Relaxed structures from a DFT study of an adlayer of atomic C on Ni-terminated δ-Ni2Si(100) (axes b < a < c)

They can include metastable forms and reference structures, such as a clean host or a free molecule. Learned potentials proposed many of the starting structures, and made any amorphous part.

A slab (CNi48Si24), relaxed in rev-vdW-DF2 with the first 32 atoms held:
73
Lattice="10.2355 0 0 -0.551 10.2207 0 0 0 20" pbc="T T F"
Ni 0.311 1.679 6
Ni 7.85 4.234 6
Ni 5.154 6.789 6
Ni 2.457 9.344 6
Ni 4.737 0.949 6.646
Ni 2.041 3.504 6.646
Ni 9.58 6.059 6.646
Ni 6.883 8.614 6.646
Si 9.008 0.055 6.872
Si 6.311 2.61 6.872
Si 3.615 5.165 6.872
Si 0.918 7.72 6.872
Si 2.542 1.332 7.232
Si -0.155 3.887 7.232
Si 7.384 6.443 7.232
Si 4.687 8.998 7.232
Ni 8.507 2.226 7.459
Ni 5.81 4.782 7.459
Ni 3.114 7.337 7.459
Ni 0.417 9.892 7.459
Ni 6.777 0.401 8.104
Ni 4.081 2.956 8.104
Ni 1.384 5.511 8.104
Ni 8.923 8.067 8.104
Ni 0.762 2.154 8.508
Ni 8.3 4.709 8.508
Ni 5.604 7.264 8.508
Ni 2.907 9.819 8.508
Ni 9.268 0.329 9.154
Ni 6.571 2.884 9.154
Ni 3.874 5.439 9.154
Ni 1.178 7.994 9.154
Si 4.999 1.225 9.328
Si 9.84 6.334 9.338
Si 2.295 3.782 9.357
Si 7.147 8.883 9.357
Si 8.746 2.469 9.771
Si 6.04 5.034 9.771
Si 3.337 7.575 9.784
Si 0.643 10.128 9.785
Ni 2.782 1.578 9.916
Ni 0.082 4.139 9.939
Ni 7.622 6.692 9.939
Ni 4.92 9.251 9.916
Ni 1.803 5.962 10.544
Ni 9.351 8.51 10.544
Ni 7.215 0.83 10.557
Ni 4.485 3.416 10.557
Ni 0.367 1.718 11.023
Ni 5.19 6.847 11.023
Ni 7.899 4.285 11.056
Ni 2.468 9.356 11.061
Ni 4.677 0.885 11.573
Ni 2.028 3.485 11.602
Ni 9.575 6.054 11.568
Ni 6.865 8.6 11.602
Si 6.374 2.676 11.928
Si 2.458 1.313 12.218
Ni 8.546 2.175 12.221
Ni 5.756 4.817 12.221
Ni 3.089 7.283 12.242
Si 4.673 8.913 12.218
Ni 0.365 9.864 12.242
Si -0.173 3.893 12.266
Si 3.516 5.073 12.302
Si 7.39 6.425 12.266
Si 0.861 7.659 12.278
Si 8.371 10.172 12.302
Ni 6.643 0.399 12.934
Ni 4.087 2.821 12.934
Ni 1.329 5.487 12.926
Ni 8.902 8.011 12.926
C 5.412 1.66 13.326

A slab (C4Ni48Si24), relaxed in rev-vdW-DF2 with the first 32 atoms held:
76
Lattice="10.2355 0 0 -0.551 10.2207 0 0 0 20" pbc="T T F"
Ni 0.311 1.679 6
Ni 7.85 4.234 6
Ni 5.154 6.789 6
Ni 2.457 9.344 6
Ni 4.737 0.949 6.646
Ni 2.041 3.504 6.646
Ni 9.58 6.059 6.646
Ni 6.883 8.614 6.646
Si 9.008 0.055 6.872
Si 6.311 2.61 6.872
Si 3.615 5.165 6.872
Si 0.918 7.72 6.872
Si 2.542 1.332 7.232
Si -0.155 3.887 7.232
Si 7.384 6.443 7.232
Si 4.687 8.998 7.232
Ni 8.507 2.226 7.459
Ni 5.81 4.782 7.459
Ni 3.114 7.337 7.459
Ni 0.417 9.892 7.459
Ni 6.777 0.401 8.104
Ni 4.081 2.956 8.104
Ni 1.384 5.511 8.104
Ni 8.923 8.067 8.104
Ni 0.762 2.154 8.508
Ni 8.3 4.709 8.508
Ni 5.604 7.264 8.508
Ni 2.907 9.819 8.508
Ni 9.268 0.329 9.154
Ni 6.571 2.884 9.154
Ni 3.874 5.439 9.154
Ni 1.178 7.994 9.154
Si 4.995 1.221 9.332
Si 2.299 3.776 9.331
Si 9.837 6.331 9.331
Si 7.141 8.886 9.331
Si 8.751 2.485 9.746
Si 6.055 5.04 9.746
Si 3.358 7.595 9.746
Si 0.661 10.15 9.746
Ni 2.789 1.593 9.911
Ni 0.093 4.149 9.911
Ni 7.632 6.704 9.911
Ni 4.935 9.259 9.911
Ni 7.216 0.864 10.582
Ni 4.52 3.419 10.582
Ni 1.823 5.974 10.582
Ni 9.362 8.53 10.582
Ni 0.356 1.726 11.042
Ni 7.895 4.282 11.042
Ni 5.198 6.837 11.042
Ni 2.501 9.392 11.042
Ni 4.713 0.926 11.614
Ni 2.017 3.481 11.614
Ni 9.556 6.036 11.614
Ni 6.859 8.591 11.614
Si 9.038 0.085 11.982
Si 6.342 2.64 11.982
Si 3.645 5.195 11.982
Si 0.948 7.751 11.982
Si 2.505 1.295 12.202
Si -0.191 3.85 12.202
Si 7.347 6.406 12.202
Si 4.651 8.961 12.202
Ni 8.509 2.228 12.254
Ni 5.812 4.783 12.254
Ni 3.116 7.338 12.254
Ni 0.419 9.894 12.254
Ni 6.707 0.326 13.056
Ni 4.01 2.881 13.056
Ni 1.313 5.437 13.056
Ni 8.852 7.992 13.056
C 5.386 1.634 13.346
C 2.689 4.189 13.347
C -0.007 6.744 13.346
C 7.532 9.299 13.346

A slab (C4Ni48Si24), relaxed in rev-vdW-DF2 with the first 32 atoms held:
76
Lattice="10.2355 0 0 -0.551 10.2207 0 0 0 20" pbc="T T F"
Ni 0.311 1.679 6
Ni 7.85 4.234 6
Ni 5.154 6.789 6
Ni 2.457 9.344 6
Ni 4.737 0.949 6.646
Ni 2.041 3.504 6.646
Ni 9.58 6.059 6.646
Ni 6.883 8.614 6.646
Si 9.008 0.055 6.872
Si 6.311 2.61 6.872
Si 3.615 5.165 6.872
Si 0.918 7.72 6.872
Si 2.542 1.332 7.232
Si -0.155 3.887 7.232
Si 7.384 6.443 7.232
Si 4.687 8.998 7.232
Ni 8.507 2.226 7.459
Ni 5.81 4.782 7.459
Ni 3.114 7.337 7.459
Ni 0.417 9.892 7.459
Ni 6.777 0.401 8.104
Ni 4.081 2.956 8.104
Ni 1.384 5.511 8.104
Ni 8.923 8.067 8.104
Ni 0.762 2.154 8.508
Ni 8.3 4.709 8.508
Ni 5.604 7.264 8.508
Ni 2.907 9.819 8.508
Ni 9.268 0.329 9.154
Ni 6.571 2.884 9.154
Ni 3.874 5.439 9.154
Ni 1.178 7.994 9.154
Si 2.268 3.754 9.267
Si 5.005 1.194 9.389
Si 7.133 8.907 9.398
Si 9.824 6.36 9.561
Si 6.125 5.032 9.704
Si 3.36 7.626 9.676
Si 8.756 2.523 9.772
Si 0.673 10.095 9.796
Ni 2.791 1.573 9.901
Ni 0.081 4.166 9.999
Ni 7.619 6.733 9.983
Ni 4.928 9.261 10.046
Ni 7.221 0.874 10.573
Ni 4.636 3.317 10.557
Ni 1.768 6.052 10.581
Ni 9.277 8.547 10.554
Ni 5.182 6.807 10.881
Ni 0.37 1.605 11.039
Ni 2.569 9.303 11.054
Ni 7.944 4.562 11.248
Ni 2.038 3.411 11.507
Si 3.629 5.113 11.451
Ni 4.616 0.958 11.742
Ni 6.815 8.641 11.7
Si 6.43 2.921 12.022
Ni -0.296 6.309 12.017
Si 8.997 0.116 12.138
Ni 8.581 2.346 12.14
Si 2.423 1.272 12.207
Si -0.025 3.986 12.334
Ni 0.468 9.674 12.3
Si 7.577 6.515 12.393
Si 2.024 7.556 12.446
Si 4.635 8.941 12.404
Ni 5.645 5.078 12.668
C 5.788 7.207 12.686
Ni 6.678 0.528 12.945
Ni 4.1 3.084 13.016
C 0.292 7.899 12.965
Ni 2.021 5.277 13.069
Ni 8.803 8.284 13.064
C 5.432 1.804 13.274
Ni 4.047 6.798 13.281
C 3.827 4.898 13.492

A slab (C4Ni48Si24), relaxed in rev-vdW-DF2 with the first 32 atoms held:
76
Lattice="10.2355 0 0 -0.551 10.2207 0 0 0 20" pbc="T T F"
Ni 0.311 1.679 6
Ni 7.85 4.234 6
Ni 5.154 6.789 6
Ni 2.457 9.344 6
Ni 4.737 0.949 6.646
Ni 2.041 3.504 6.646
Ni 9.58 6.059 6.646
Ni 6.883 8.614 6.646
Si 9.008 0.055 6.872
Si 6.311 2.61 6.872
Si 3.615 5.165 6.872
Si 0.918 7.72 6.872
Si 2.542 1.332 7.232
Si -0.155 3.887 7.232
Si 7.384 6.443 7.232
Si 4.687 8.998 7.232
Ni 8.507 2.226 7.459
Ni 5.81 4.782 7.459
Ni 3.114 7.337 7.459
Ni 0.417 9.892 7.459
Ni 6.777 0.401 8.104
Ni 4.081 2.956 8.104
Ni 1.384 5.511 8.104
Ni 8.923 8.067 8.104
Ni 0.762 2.154 8.508
Ni 8.3 4.709 8.508
Ni 5.604 7.264 8.508
Ni 2.907 9.819 8.508
Ni 9.268 0.329 9.154
Ni 6.571 2.884 9.154
Ni 3.874 5.439 9.154
Ni 1.178 7.994 9.154
Si 4.992 1.217 9.332
Si 2.297 3.784 9.335
Si 7.15 8.885 9.335
Si 9.856 6.351 9.433
Si 3.333 7.583 9.747
Si 0.65 10.125 9.747
Si 8.759 2.489 9.755
Si 6.059 5.047 9.754
Ni 2.78 1.59 9.898
Ni 0.091 4.151 9.942
Ni 7.634 6.703 9.943
Ni 4.933 9.249 9.899
Ni 7.208 0.858 10.562
Ni 4.514 3.411 10.562
Ni 1.844 5.923 10.581
Ni 9.308 8.547 10.581
Ni 7.943 4.334 11.044
Ni 2.474 9.364 10.996
Ni 0.354 1.656 11.067
Ni 5.128 6.832 11.066
Ni 4.683 0.893 11.612
Ni 2.023 3.437 11.592
Ni 6.816 8.595 11.592
Ni 9.647 6.132 11.696
Si 6.342 2.641 11.908
Si 9.024 0.082 11.99
Si 3.641 5.182 11.988
Si 2.468 1.281 12.187
Ni 8.503 2.242 12.21
Si -0.196 3.885 12.231
Ni 5.825 4.779 12.211
Si 7.382 6.402 12.231
Si 4.639 8.922 12.188
Ni 3.014 7.355 12.331
Ni 0.439 9.792 12.329
C 1.758 8.608 12.584
Ni 6.672 0.346 13.016
Ni 4.03 2.848 13.016
Ni 1.411 5.279 13.053
Ni 8.687 8.08 13.056
C 5.398 1.647 13.315
Si 0.566 7.351 13.285
C 2.755 4.11 13.381
C 7.448 9.363 13.382

A slab (C4Ni48Si24), relaxed in rev-vdW-DF2 with the first 32 atoms held:
76
Lattice="10.2355 0 0 -0.551 10.2207 0 0 0 20" pbc="T T F"
Ni 0.311 1.679 6
Ni 7.85 4.234 6
Ni 5.154 6.789 6
Ni 2.457 9.344 6
Ni 4.737 0.949 6.646
Ni 2.041 3.504 6.646
Ni 9.58 6.059 6.646
Ni 6.883 8.614 6.646
Si 9.008 0.055 6.872
Si 6.311 2.61 6.872
Si 3.615 5.165 6.872
Si 0.918 7.72 6.872
Si 2.542 1.332 7.232
Si -0.155 3.887 7.232
Si 7.384 6.443 7.232
Si 4.687 8.998 7.232
Ni 8.507 2.226 7.459
Ni 5.81 4.782 7.459
Ni 3.114 7.337 7.459
Ni 0.417 9.892 7.459
Ni 6.777 0.401 8.104
Ni 4.081 2.956 8.104
Ni 1.384 5.511 8.104
Ni 8.923 8.067 8.104
Ni 0.762 2.154 8.508
Ni 8.3 4.709 8.508
Ni 5.604 7.264 8.508
Ni 2.907 9.819 8.508
Ni 9.268 0.329 9.154
Ni 6.571 2.884 9.154
Ni 3.874 5.439 9.154
Ni 1.178 7.994 9.154
Si 2.262 3.752 9.264
Si 7.126 8.869 9.338
Si 4.988 1.201 9.388
Si 9.823 6.33 9.468
Si 6.124 5.024 9.704
Si 3.351 7.613 9.697
Si 8.721 2.544 9.789
Si 0.699 10.125 9.781
Ni 2.802 1.589 9.951
Ni 0.059 4.161 9.99
Ni 7.645 6.691 10.038
Ni 4.928 9.254 10.009
Ni 7.131 0.961 10.579
Ni 4.67 3.337 10.591
Ni 1.726 6.04 10.564
Ni 9.372 8.439 10.644
Ni 5.179 6.773 10.898
Ni 0.36 1.736 10.998
Ni 2.626 9.309 11.074
Ni 7.792 4.326 11.311
Si 3.606 5.133 11.447
Si 9.052 0.171 11.53
Ni 1.999 3.461 11.499
Ni 6.798 8.604 11.599
Ni 4.741 1.014 11.707
Ni 9.764 6.251 11.947
Ni 0.536 9.801 12.199
Si 2.558 1.363 12.301
Si 6.266 2.716 12.336
Si -0.123 3.927 12.321
Si 7.473 6.494 12.41
Si 1.787 7.58 12.393
Si 4.659 9.044 12.445
Ni 8.563 2.169 12.575
C -0.051 8.024 12.552
Ni 5.593 5.023 12.712
C 5.726 7.279 12.69
Ni 6.827 0.452 12.999
Ni 3.962 3.18 12.977
Ni 1.93 5.334 13.035
Ni 3.951 6.832 13.181
Ni 8.649 8.875 13.199
C 8.593 0.459 13.439
C 3.747 4.948 13.504

A slab (C6Ni48Si24), relaxed in rev-vdW-DF2 with the first 32 atoms held:
78
Lattice="10.2355 0 0 -0.551 10.2207 0 0 0 20" pbc="T T F"
Ni 0.311 1.679 6
Ni 7.85 4.234 6
Ni 5.154 6.789 6
Ni 2.457 9.344 6
Ni 4.737 0.949 6.646
Ni 2.041 3.504 6.646
Ni 9.58 6.059 6.646
Ni 6.883 8.614 6.646
Si 9.008 0.055 6.872
Si 6.311 2.61 6.872
Si 3.615 5.165 6.872
Si 0.918 7.72 6.872
Si 2.542 1.332 7.232
Si -0.155 3.887 7.232
Si 7.384 6.443 7.232
Si 4.687 8.998 7.232
Ni 8.507 2.226 7.459
Ni 5.81 4.782 7.459
Ni 3.114 7.337 7.459
Ni 0.417 9.892 7.459
Ni 6.777 0.401 8.104
Ni 4.081 2.956 8.104
Ni 1.384 5.511 8.104
Ni 8.923 8.067 8.104
Ni 0.762 2.154 8.508
Ni 8.3 4.709 8.508
Ni 5.604 7.264 8.508
Ni 2.907 9.819 8.508
Ni 9.268 0.329 9.154
Ni 6.571 2.884 9.154
Ni 3.874 5.439 9.154
Ni 1.178 7.994 9.154
Si 4.977 1.226 9.337
Si 7.122 8.828 9.337
Si 2.31 3.777 9.382
Si 9.827 6.324 9.425
Si 8.787 2.52 9.69
Si 6.082 5.047 9.697
Si 3.358 7.622 9.698
Si 0.681 10.117 9.787
Ni 2.789 1.589 9.913
Ni 4.901 9.298 9.93
Ni 0.149 4.159 9.981
Ni 7.622 6.622 10.262
Ni 4.573 3.385 10.536
Ni 7.108 0.97 10.57
Ni 1.827 6.066 10.634
Ni 9.285 8.475 10.611
Ni 5.176 6.897 10.923
Ni 0.366 1.734 11.016
Ni 8.154 4.268 11.139
Ni 2.49 9.237 11.148
Si 8.988 0.205 11.568
Ni 6.735 8.777 11.569
Ni 4.632 1.023 11.725
Ni 2.107 3.397 11.713
Si 3.752 5.181 11.701
Ni 9.677 6.219 11.791
Si 6.462 2.767 11.892
Ni 6.059 4.945 12.08
C 7.739 5.896 12.092
Si 2.416 1.183 12.169
Si -0.073 3.924 12.322
Si 4.581 9.172 12.305
Ni 0.317 9.763 12.28
Si 1.277 7.633 12.46
Ni 8.619 2.245 12.58
Ni 3.438 7.198 12.619
C 9.675 8.026 12.572
C 5.4 7.56 12.777
Ni 4.314 3.191 13.014
Ni 1.539 5.391 13.022
Ni 6.782 0.604 13.084
C 5.454 1.825 13.339
C 2.956 4.349 13.32
Si 7.159 7.226 13.284
Ni 8.419 9.104 13.445
C 8.596 0.689 13.555

A slab (C6Ni48Si24), relaxed in rev-vdW-DF2 with the first 32 atoms held:
78
Lattice="10.2355 0 0 -0.551 10.2207 0 0 0 20" pbc="T T F"
Ni 0.311 1.679 6
Ni 7.85 4.234 6
Ni 5.154 6.789 6
Ni 2.457 9.344 6
Ni 4.737 0.949 6.646
Ni 2.041 3.504 6.646
Ni 9.58 6.059 6.646
Ni 6.883 8.614 6.646
Si 9.008 0.055 6.872
Si 6.311 2.61 6.872
Si 3.615 5.165 6.872
Si 0.918 7.72 6.872
Si 2.542 1.332 7.232
Si -0.155 3.887 7.232
Si 7.384 6.443 7.232
Si 4.687 8.998 7.232
Ni 8.507 2.226 7.459
Ni 5.81 4.782 7.459
Ni 3.114 7.337 7.459
Ni 0.417 9.892 7.459
Ni 6.777 0.401 8.104
Ni 4.081 2.956 8.104
Ni 1.384 5.511 8.104
Ni 8.923 8.067 8.104
Ni 0.762 2.154 8.508
Ni 8.3 4.709 8.508
Ni 5.604 7.264 8.508
Ni 2.907 9.819 8.508
Ni 9.268 0.329 9.154
Ni 6.571 2.884 9.154
Ni 3.874 5.439 9.154
Ni 1.178 7.994 9.154
Si 2.279 3.761 9.276
Si 4.983 1.185 9.363
Si 9.814 6.363 9.398
Si 7.095 8.901 9.419
Si 6.099 5.03 9.745
Si 3.375 7.64 9.717
Si 0.664 10.093 9.694
Si 8.815 2.524 9.774
Ni 2.763 1.571 9.946
Ni 0.082 4.204 9.945
Ni 7.63 6.734 9.95
Ni 4.914 9.304 10.206
Ni 7.347 0.84 10.534
Ni 4.53 3.295 10.576
Ni 1.747 6.036 10.61
Ni 9.215 8.651 10.551
Ni 5.204 6.782 10.987
Ni 0.361 1.441 11.091
Ni 2.63 9.538 11.08
Ni 8.08 4.547 11.156
Si 6.671 2.843 11.547
Ni 1.912 3.484 11.48
Si 3.597 5.124 11.527
C 2.094 0.81 11.677
Ni 9.648 6.487 11.701
Ni 6.757 8.713 11.746
C 4.31 9.976 12.038
Si 2.003 7.704 12.228
Si 8.897 0.044 12.258
Ni 3.834 1.387 12.332
Ni 8.697 2.271 12.251
Si 7.29 6.535 12.3
Ni 0.456 9.568 12.332
Si -0.11 4.398 12.413
Ni 5.737 4.754 12.362
Ni 6.183 0.913 12.648
C 5.146 2.755 12.634
C 0.335 2.652 12.718
Si 4.715 8.306 12.739
C 0.245 7.759 12.98
Ni 8.726 8.196 13.102
Ni 3.536 6.402 13.324
Ni 3.593 3.623 13.403
Si 1.889 2.011 13.463
Ni 1.076 6.036 13.458
C 2.419 4.912 13.811

A slab (C6Ni48Si24), relaxed in rev-vdW-DF2 with the first 32 atoms held:
78
Lattice="10.2355 0 0 -0.551 10.2207 0 0 0 20" pbc="T T F"
Ni 0.311 1.679 6
Ni 7.85 4.234 6
Ni 5.154 6.789 6
Ni 2.457 9.344 6
Ni 4.737 0.949 6.646
Ni 2.041 3.504 6.646
Ni 9.58 6.059 6.646
Ni 6.883 8.614 6.646
Si 9.008 0.055 6.872
Si 6.311 2.61 6.872
Si 3.615 5.165 6.872
Si 0.918 7.72 6.872
Si 2.542 1.332 7.232
Si -0.155 3.887 7.232
Si 7.384 6.443 7.232
Si 4.687 8.998 7.232
Ni 8.507 2.226 7.459
Ni 5.81 4.782 7.459
Ni 3.114 7.337 7.459
Ni 0.417 9.892 7.459
Ni 6.777 0.401 8.104
Ni 4.081 2.956 8.104
Ni 1.384 5.511 8.104
Ni 8.923 8.067 8.104
Ni 0.762 2.154 8.508
Ni 8.3 4.709 8.508
Ni 5.604 7.264 8.508
Ni 2.907 9.819 8.508
Ni 9.268 0.329 9.154
Ni 6.571 2.884 9.154
Ni 3.874 5.439 9.154
Ni 1.178 7.994 9.154
Si 2.285 3.753 9.292
Si 4.984 1.214 9.36
Si 9.81 6.324 9.421
Si 7.126 8.827 9.361
Si 8.771 2.517 9.714
Si 6.09 5.056 9.715
Si 3.352 7.623 9.688
Si 0.689 10.124 9.78
Ni 2.803 1.587 9.931
Ni 0.123 4.146 9.971
Ni 4.911 9.29 9.951
Ni 7.626 6.63 10.296
Ni 7.119 0.975 10.591
Ni 4.612 3.345 10.55
Ni 1.781 6.026 10.557
Ni 9.309 8.478 10.625
Ni 0.399 1.741 11.009
Ni 5.139 6.942 10.97
Ni 2.561 9.287 11.113
Ni 8.153 4.3 11.192
Si 3.704 5.177 11.495
Si 9.04 0.214 11.57
Ni 2.108 3.484 11.57
Ni 6.774 8.798 11.606
Ni 4.668 1.003 11.791
Ni 9.758 6.231 11.798
Si 6.472 2.809 11.923
Ni 6.036 5.011 12.122
C 7.801 5.921 12.125
Si 2.458 1.318 12.225
Ni 0.439 9.77 12.239
Si -0.013 3.948 12.347
Si 1.534 7.607 12.345
Si 4.558 9.072 12.307
Ni 8.653 2.257 12.569
C -0.359 8.029 12.556
C 5.507 7.58 12.869
Ni 4.155 3.178 13.02
Ni 1.692 5.424 13.012
Ni 6.799 0.653 13.098
Ni 3.928 6.568 13.221
C 5.44 1.883 13.337
Si 7.307 7.274 13.304
Ni 8.583 9.116 13.425
C 8.628 0.683 13.527
C 3.342 4.784 13.48

A slab (C6Ni48Si24), relaxed in rev-vdW-DF2 with the first 32 atoms held:
78
Lattice="10.2355 0 0 -0.551 10.2207 0 0 0 20" pbc="T T F"
Ni 0.311 1.679 6
Ni 7.85 4.234 6
Ni 5.154 6.789 6
Ni 2.457 9.344 6
Ni 4.737 0.949 6.646
Ni 2.041 3.504 6.646
Ni 9.58 6.059 6.646
Ni 6.883 8.614 6.646
Si 9.008 0.055 6.872
Si 6.311 2.61 6.872
Si 3.615 5.165 6.872
Si 0.918 7.72 6.872
Si 2.542 1.332 7.232
Si -0.155 3.887 7.232
Si 7.384 6.443 7.232
Si 4.687 8.998 7.232
Ni 8.507 2.226 7.459
Ni 5.81 4.782 7.459
Ni 3.114 7.337 7.459
Ni 0.417 9.892 7.459
Ni 6.777 0.401 8.104
Ni 4.081 2.956 8.104
Ni 1.384 5.511 8.104
Ni 8.923 8.067 8.104
Ni 0.762 2.154 8.508
Ni 8.3 4.709 8.508
Ni 5.604 7.264 8.508
Ni 2.907 9.819 8.508
Ni 9.268 0.329 9.154
Ni 6.571 2.884 9.154
Ni 3.874 5.439 9.154
Ni 1.178 7.994 9.154
Si 2.259 3.74 9.206
Si 4.978 1.212 9.398
Si 9.855 6.33 9.445
Si 7.139 8.871 9.499
Si 8.755 2.52 9.71
Si 6.105 5.056 9.7
Si 3.367 7.606 9.704
Si 0.676 10.127 9.775
Ni 7.667 6.687 9.948
Ni 2.775 1.605 9.969
Ni 0.101 4.181 10.024
Ni 4.941 9.27 10.003
Ni 7.145 0.893 10.575
Ni 4.614 3.409 10.576
Ni 9.397 8.344 10.679
Ni 1.643 6.252 10.832
Ni 5.363 6.93 10.934
Ni 2.577 9.318 10.982
Ni 0.429 1.881 11.069
Ni 7.869 4.289 11.132
Si 9.292 0.136 11.475
Ni 2.174 3.741 11.459
Si 3.748 5.377 11.45
C 9.546 3.389 11.745
Ni 4.535 1.056 11.757
Si 6.342 2.773 11.999
Ni 6.822 8.723 11.971
Si 8.164 6.581 12.233
Si 2.435 1.686 12.328
Si 4.521 9.076 12.318
Ni 0.679 10.016 12.301
Ni 8.459 2.01 12.43
Si 0.338 4.732 12.424
Ni 5.808 5.027 12.596
C 6.335 6.895 12.638
Si 2.223 7.822 12.709
Ni 0.046 6.823 12.944
C 8.224 0.001 13.085
Ni 6.489 0.608 13.08
Ni 4.062 3.244 13.1
Ni 2.356 5.566 13.23
Ni 8.968 8.854 13.201
Ni 4.503 6.937 13.268
C 5.209 1.866 13.407
C 0.562 8.536 13.37
C 4.118 5.066 13.536

A slab (C8Ni48Si24), relaxed in rev-vdW-DF2 with the first 32 atoms held:
80
Lattice="10.2355 0 0 -0.551 10.2207 0 0 0 20" pbc="T T F"
Ni 0.311 1.679 6
Ni 7.85 4.234 6
Ni 5.154 6.789 6
Ni 2.457 9.344 6
Ni 4.737 0.949 6.646
Ni 2.041 3.504 6.646
Ni 9.58 6.059 6.646
Ni 6.883 8.614 6.646
Si 9.008 0.055 6.872
Si 6.311 2.61 6.872
Si 3.615 5.165 6.872
Si 0.918 7.72 6.872
Si 2.542 1.332 7.232
Si -0.155 3.887 7.232
Si 7.384 6.443 7.232
Si 4.687 8.998 7.232
Ni 8.507 2.226 7.459
Ni 5.81 4.782 7.459
Ni 3.114 7.337 7.459
Ni 0.417 9.892 7.459
Ni 6.777 0.401 8.104
Ni 4.081 2.956 8.104
Ni 1.384 5.511 8.104
Ni 8.923 8.067 8.104
Ni 0.762 2.154 8.508
Ni 8.3 4.709 8.508
Ni 5.604 7.264 8.508
Ni 2.907 9.819 8.508
Ni 9.268 0.329 9.154
Ni 6.571 2.884 9.154
Ni 3.874 5.439 9.154
Ni 1.178 7.994 9.154
Si 7.111 8.885 9.249
Si 4.964 1.202 9.406
Si 2.294 3.777 9.571
Si 9.79 6.332 9.62
Si 8.797 2.543 9.731
Si 6.102 5.039 9.738
Si 3.383 7.652 9.735
Si 0.691 10.201 9.694
Ni 0.094 4.159 9.893
Ni 7.596 6.781 9.919
Ni 4.933 9.272 9.936
Ni 2.795 1.61 10.024
Ni 7.156 0.875 10.481
Ni 1.796 6.025 10.49
Ni 9.368 8.59 10.501
Ni 4.644 3.219 10.694
Ni 8.134 4.607 11.017
Ni 5.269 6.842 10.976
Ni 2.675 9.584 11.145
Ni 0.491 1.896 11.181
Si 9.057 0.206 11.548
Si 3.777 5.203 11.461
Ni 6.824 8.78 11.514
Si 1.223 7.922 11.609
C 2.214 0.934 11.781
Si 7.117 2.729 11.768
Ni 1.394 4.152 12.06
Ni 9.001 6.771 12.083
Ni 5.989 4.601 12.279
Si 4.688 9.461 12.342
Ni 0.355 9.892 12.403
Ni 3.973 1.308 12.486
Ni 3.301 7.152 12.481
C 5.273 2.712 12.566
C 5.25 7.706 12.727
Si 9.493 4.611 12.927
C 7.716 5.308 12.9
C 0.088 2.843 12.989
C 2.597 5.362 13.034
C -0.092 8.036 13.003
Ni 6.391 1.076 13.059
Ni 8.758 1.725 13.141
Ni 3.686 3.674 13.064
Ni 0.984 6.304 13.125
Si 6.954 7.079 13.131
Si 1.865 2.228 13.269
Ni 8.491 8.903 13.353
C 7.834 0.054 13.504

A slab (C8Ni48Si24), relaxed in rev-vdW-DF2 with the first 32 atoms held:
80
Lattice="10.2355 0 0 -0.551 10.2207 0 0 0 20" pbc="T T F"
Ni 0.311 1.679 6
Ni 7.85 4.234 6
Ni 5.154 6.789 6
Ni 2.457 9.344 6
Ni 4.737 0.949 6.646
Ni 2.041 3.504 6.646
Ni 9.58 6.059 6.646
Ni 6.883 8.614 6.646
Si 9.008 0.055 6.872
Si 6.311 2.61 6.872
Si 3.615 5.165 6.872
Si 0.918 7.72 6.872
Si 2.542 1.332 7.232
Si -0.155 3.887 7.232
Si 7.384 6.443 7.232
Si 4.687 8.998 7.232
Ni 8.507 2.226 7.459
Ni 5.81 4.782 7.459
Ni 3.114 7.337 7.459
Ni 0.417 9.892 7.459
Ni 6.777 0.401 8.104
Ni 4.081 2.956 8.104
Ni 1.384 5.511 8.104
Ni 8.923 8.067 8.104
Ni 0.762 2.154 8.508
Ni 8.3 4.709 8.508
Ni 5.604 7.264 8.508
Ni 2.907 9.819 8.508
Ni 9.268 0.329 9.154
Ni 6.571 2.884 9.154
Ni 3.874 5.439 9.154
Ni 1.178 7.994 9.154
Si 4.969 1.211 9.381
Si 9.822 6.332 9.396
Si 7.079 8.885 9.468
Si 2.298 3.781 9.647
Si 8.791 2.534 9.727
Si 6.082 5.04 9.746
Si 3.391 7.651 9.729
Si 0.69 10.152 9.731
Ni 0.092 4.173 9.841
Ni 7.634 6.731 9.887
Ni 2.788 1.593 10.005
Ni 4.911 9.301 10.155
Ni 7.194 0.86 10.466
Ni 1.759 6.071 10.504
Ni 9.305 8.517 10.452
Ni 4.578 3.323 10.642
Ni 8.101 4.519 10.982
Ni 5.348 6.89 11.025
Ni 0.442 1.863 11.128
Ni 2.67 9.548 11.167
Si 9.123 0.143 11.501
Si 3.681 5.305 11.478
Ni 9.637 6.442 11.737
C 2.145 0.913 11.79
Si 7.008 2.749 11.779
Ni 1.29 4.221 12.006
C 4.517 9.99 12.055
Si 1.764 7.629 12.158
Ni 0.452 9.65 12.186
Ni 3.987 1.379 12.337
Ni 5.885 4.659 12.304
Si 7.337 6.808 12.251
Ni 6.333 8.93 12.263
C 5.224 2.784 12.573
Si 4.198 8.216 12.584
Ni 6.321 0.967 12.892
C 7.738 5.084 12.881
Ni 8.714 1.698 13.046
C 0.048 2.791 12.953
C 0.086 7.833 12.984
Ni 8.626 8.619 12.995
Ni 3.561 3.714 13.126
Si 1.823 2.24 13.182
Si 9.468 4.495 13.219
C 7.408 10.177 13.179
Ni 3.279 6.35 13.394
C 2.182 4.871 13.668
Ni 0.812 6.079 13.703
